Relaxed structures: Fm-3m Ag(111) on I4/mmm Tb2O2Te(103)

9 cells of Ag(111) on 2 of Tb2O2Te(103), with [1-32] along [010]; the film is strained by +3.5% and −0.3% in the plane and −1.0% along its normal. The learned potential PET-MAD placed the film on the substrate, for up to three pairs of terminations. DFT then relaxed up to 6 Å on each side of the interface, with the rest of the substrate held and the rest of the film rigid, and the same atoms of each slab alone.

The interface (Ag45O32Tb32Te16), relaxed in r2SCAN+rVV10:
125
Lattice="-7.8342 0 0 -1.9586 -8.5549 0 0 0 46.08" pbc="T T F"
O -7.833 -1.958 6.707
O -3.916 -1.958 6.707
Te -5.883 -6.799 7.356
Te -1.966 -6.799 7.356
Tb -5.879 -1.178 7.42
Tb -1.962 -1.178 7.42
Tb -7.835 -4.066 7.476
Tb -3.918 -4.066 7.476
O -5.876 -3.256 8.132
O -1.959 -3.256 8.132
O -7.834 -4.537 9.592
O -3.917 -4.537 9.592
Tb -7.836 -6.713 10.147
Tb -3.919 -6.713 10.147
Te -7.832 -0.951 10.189
Te -3.915 -0.951 10.189
Tb -5.877 -3.783 10.332
Tb -1.96 -3.783 10.332
O -5.876 -5.913 10.938
O -1.959 -5.913 10.938
O -7.834 -7.263 12.328
O -3.917 -7.263 12.328
Te -7.834 -3.658 13.04
Te -3.917 -3.658 13.04
Tb -5.876 -0.85 12.999
Tb -1.958 -0.85 12.999
Tb -5.876 -6.466 13.081
Tb -1.958 -6.466 13.081
O -7.834 -0.053 13.752
O -3.917 -0.053 13.752
O -5.876 -1.399 15.175
O -1.958 -1.399 15.175
Tb -5.876 -3.541 15.846
Tb -1.958 -3.541 15.846
Te -7.834 -6.349 15.887
Te -3.917 -6.349 15.887
Tb -7.834 -0.602 15.928
Tb -3.917 -0.602 15.928
O -7.834 -2.744 16.599
O -3.917 -2.744 16.599
O -5.876 -4.089 18.022
O -1.958 -4.089 18.022
Tb -5.876 -6.231 18.693
Tb -1.958 -6.231 18.693
Te -5.876 -0.484 18.734
Te -1.958 -0.484 18.734
Tb -7.834 -3.292 18.775
Tb -3.917 -3.292 18.775
O -7.834 -5.434 19.446
O -3.917 -5.434 19.446
O -5.876 -6.779 20.869
O -1.958 -6.779 20.869
Tb -7.834 -0.366 21.54
Tb -3.917 -0.366 21.54
Tb -7.834 -5.982 21.622
Tb -3.917 -5.982 21.622
Te -5.876 -3.174 21.581
Te -1.958 -3.174 21.581
O -7.834 -8.124 22.293
O -3.917 -8.124 22.293
O -7.83 -0.903 23.725
O -3.916 -0.906 23.71
Te -5.871 -5.849 24.401
Tb -7.822 -3.05 24.372
Tb -3.919 -3.048 24.367
Te -1.954 -5.907 24.451
Tb -5.869 -0.105 24.481
Tb -1.96 -0.115 24.478
O -1.951 -2.262 25.103
O -5.874 -2.246 25.118
O -3.914 -3.582 26.537
O -7.817 -3.584 26.554
Te -5.878 -8.511 27.211
Tb -7.813 -5.72 27.228
Tb -3.907 -5.733 27.182
Tb -5.859 -2.807 27.302
Tb -1.955 -2.81 27.28
Te -0.005 -0.014 27.454
O -1.957 -4.962 27.815
O -5.848 -4.969 27.853
Ag -6.607 -0.827 30.041
Ag -5.76 -8.383 30.052
Ag -2.95 -7.428 30.08
Ag -5.126 -5.476 30.139
Ag -2.282 -4.583 30.122
Ag -7.32 -3.623 30.179
Ag -4.403 -2.648 30.165
Ag -1.615 -1.728 30.181
Ag -7.932 -6.5 30.263
Ag -7.433 -8.151 32.443
Ag -4.606 -7.162 32.39
Ag -6.13 -2.39 32.437
Ag -1.805 -6.215 32.466
Ag -6.782 -5.25 32.493
Ag -3.951 -4.315 32.453
Ag -1.145 -3.369 32.469
Ag -3.277 -1.417 32.465
Ag -0.454 -0.489 32.45
Ag -9.113 -7.844 34.77
Ag -6.284 -6.894 34.77
Ag -3.455 -5.943 34.77
Ag -8.46 -4.993 34.77
Ag -5.631 -4.042 34.77
Ag -2.802 -3.092 34.77
Ag -7.807 -2.141 34.77
Ag -4.978 -1.19 34.77
Ag -2.149 -0.24 34.77
Ag -5.779 -8.524 37.078
Ag -2.95 -7.573 37.078
Ag -7.955 -6.622 37.078
Ag -5.127 -5.672 37.078
Ag -2.297 -4.721 37.078
Ag -7.303 -3.771 37.078
Ag -4.474 -2.82 37.078
Ag -1.645 -1.87 37.078
Ag -6.65 -0.919 37.078
Ag -7.449 -8.247 39.402
Ag -4.62 -7.297 39.402
Ag -1.792 -6.346 39.402
Ag -6.797 -5.396 39.402
Ag -3.968 -4.445 39.402
Ag -1.139 -3.495 39.402
Ag -6.144 -2.544 39.402
Ag -3.315 -1.594 39.402
Ag -0.486 -0.643 39.402

The strained slab of Fm-3m Ag(111) alone (Ag45), relaxed in r2SCAN+rVV10:
45
Lattice="-7.8342 0 0 -1.9586 -8.5549 0 0 0 22.4" pbc="T T F"
Ag -5.725 -8.366 6.582
Ag -2.897 -7.417 6.582
Ag -7.901 -6.466 6.583
Ag -5.073 -5.514 6.583
Ag -2.244 -4.566 6.582
Ag -7.25 -3.614 6.582
Ag -4.418 -2.662 6.583
Ag -1.591 -1.713 6.582
Ag -6.596 -0.763 6.582
Ag -7.404 -8.096 8.887
Ag -4.575 -7.144 8.888
Ag -1.747 -6.194 8.887
Ag -6.751 -5.243 8.888
Ag -3.922 -4.292 8.887
Ag -1.094 -3.343 8.887
Ag -6.098 -2.392 8.887
Ag -3.268 -1.44 8.888
Ag -0.439 -0.49 8.887
Ag -9.084 -7.832 11.204
Ag -6.255 -6.882 11.204
Ag -3.426 -5.931 11.204
Ag -8.431 -4.981 11.204
Ag -5.602 -4.03 11.204
Ag -2.773 -3.079 11.204
Ag -7.778 -2.129 11.204
Ag -4.949 -1.178 11.204
Ag -2.12 -0.228 11.204
Ag -5.75 -8.511 13.512
Ag -2.921 -7.561 13.512
Ag -7.926 -6.61 13.512
Ag -5.097 -5.66 13.512
Ag -2.268 -4.709 13.512
Ag -7.274 -3.759 13.512
Ag -4.445 -2.808 13.512
Ag -1.616 -1.857 13.512
Ag -6.621 -0.907 13.512
Ag -7.42 -8.235 15.835
Ag -4.591 -7.285 15.835
Ag -1.762 -6.334 15.835
Ag -6.768 -5.384 15.835
Ag -3.939 -4.433 15.835
Ag -1.11 -3.482 15.835
Ag -6.115 -2.532 15.835
Ag -3.286 -1.581 15.835
Ag -0.457 -0.631 15.835
